Relaxed crystal structures

K3NaRu2O8 (C2/c), relaxed in r2SCAN:
{"group": "C2/c", "cell": {"a": 10.232, "b": 5.955, "c": 15.135, "beta": 91.42}, "sites": [["K", "4e", 0, 0.0674, 0.25], ["K", "8f", 0.1708, 0.4704, 0.919], ["Na", "4a", 0, 0, 0], ["Ru", "8f", 0.1646, 0.4749, 0.6427], ["O", "8f", 0.0676, 0.2332, 0.6233], ["O", "8f", 0.0832, 0.3048, 0.0825], ["O", "8f", 0.1819, 0.4318, 0.2523], ["O", "8f", 0.1851, 0.0477, 0.413]]}

Cs3NaRu2O8 (P-3m1), relaxed in r2SCAN:
{"group": "P-3m1", "cell": {"a": 6.268, "c": 8.263}, "sites": [["Na", "1a", 0, 0, 0], ["Cs", "1b", 0, 0, 0.5], ["Cs", "2d", "1/3", "2/3", 0.8351], ["Ru", "2d", "1/3", "2/3", 0.2681], ["O", "2d", "1/3", "2/3", 0.4795], ["O", "6i", 0.1808, 0.8192, 0.1872]]}

KNaRuO4 (Pnna), relaxed in r2SCAN:
{"group": "Pnna", "cell": {"a": 5.549, "b": 7.235, "c": 9.905}, "sites": [["K", "4c", 0.25, 0, 0.5874], ["Na", "4c", 0.25, 0, 0.9184], ["Ru", "4d", 0.2507, 0.25, 0.25], ["O", "4c", 0.25, 0, 0.3258], ["O", "4d", 0.5717, 0.25, 0.25], ["O", "8e", 0.0936, 0.3219, 0.3971]]}

RbNaRuO4 (P-6c2), relaxed in r2SCAN:
{"group": "P-6c2", "cell": {"a": 5.696, "c": 7.551}, "sites": [["Rb", "2c", "1/3", "2/3", 0], ["Na", "2e", "2/3", "1/3", 0], ["Ru", "2b", 0, 0, 0.25], ["O", "2a", 0, 0, 0], ["O", "6k", 0.3399, 0.0584, 0.25]]}

KNaRuO4 (Pna21), relaxed in r2SCAN:
{"group": "Pna2_1", "cell": {"a": 7.219, "b": 5.674, "c": 9.717}, "sites": [["K", "4a", 0.0276, 0.2261, 0], ["Na", "4a", 0.019, 0.2341, 0.3393], ["Ru", "4a", 0.2404, 0.2455, 0.6772], ["O", "4a", 0.0106, 0.8898, 0.1871], ["O", "4a", 0.1578, 0.5369, 0.6909], ["O", "4a", 0.2105, 0.569, 0.3238], ["O", "4a", 0.2254, 0.6293, 1.0088]]}

CsRb2NaRu2O8 (P-3m1), relaxed in r2SCAN:
{"group": "P-3m1", "cell": {"a": 6.125, "c": 8.009}, "sites": [["Na", "1a", 0, 0, 0], ["Cs", "1b", 0, 0, 0.5], ["Rb", "2d", "1/3", "2/3", 0.8398], ["Ru", "2d", "1/3", "2/3", 0.2716], ["O", "2d", "1/3", "2/3", 0.49], ["O", "6i", 0.1787, 0.8213, 0.1845]]}

FrRb2NaRu2O8 (P-3m1), relaxed in r2SCAN:
{"group": "P-3m1", "cell": {"a": 6.159, "c": 8.06}, "sites": [["Na", "1a", 0, 0, 0], ["Fr", "1b", 0, 0, 0.5], ["Rb", "2d", "1/3", "2/3", 0.8363], ["Ru", "2d", "1/3", "2/3", 0.2671], ["O", "2d", "1/3", "2/3", 0.4842], ["O", "6i", 0.1795, 0.8205, 0.1808]]}

RbNaRuO4 (Pnna), relaxed in r2SCAN:
{"group": "Pnna", "cell": {"a": 5.713, "b": 7.276, "c": 10.176}, "sites": [["Rb", "4c", 0.25, 0, 0.5876], ["Na", "4c", 0.25, 0, 0.9249], ["Ru", "4d", 0.2462, 0.25, 0.25], ["O", "4c", 0.25, 0, 0.3214], ["O", "4d", 0.5571, 0.25, 0.25], ["O", "8e", 0.0923, 0.3229, 0.3932]]}

CsRbRuO4 (Pnma), relaxed in r2SCAN:
{"group": "Pnma", "cell": {"a": 8.364, "b": 6.35, "c": 11.108}, "sites": [["Cs", "4c", 0.6563, 0.25, 0.4151], ["Rb", "4c", 0.9966, 0.25, 0.7054], ["Ru", "4c", 0.2162, 0.25, 0.4208], ["O", "4c", 0.0058, 0.25, 0.4263], ["O", "4c", 0.3001, 0.25, 0.5684], ["O", "8d", 0.2878, 0.0221, 0.3454]]}

RbK2NaRu2O8 (P21/c), relaxed in r2SCAN:
{"group": "P2_1/c", "cell": {"a": 11.619, "b": 7.312, "c": 11.642, "beta": 119.61}, "sites": [["Na", "4e", 0.1678, 0.0238, 0.0861], ["Rb", "4e", 0.1614, -0.036, 0.591], ["K", "4e", 0.3221, 0.0126, 0.4302], ["K", "4e", 0.3427, -0.0073, 0.9102], ["Ru", "4e", 0.0006, 0.2615, 0.248], ["Ru", "4e", 0.4989, 0.2578, 0.2519], ["O", "4e", 0.027, 0.0119, 0.3217], ["O", "4e", 0.9947, 0.3376, 0.3902], ["O", "4e", 0.1529, 0.2457, 0.2465], ["O", "4e", 0.8539, 0.1963, 0.1027], ["O", "4e", 0.5679, 0.008, 0.2676], ["O", "4e", 0.5008, 0.2365, 0.4052], ["O", "4e", 0.6444, 0.3323, 0.2519], ["O", "4e", 0.3514, 0.2015, 0.1032]]}
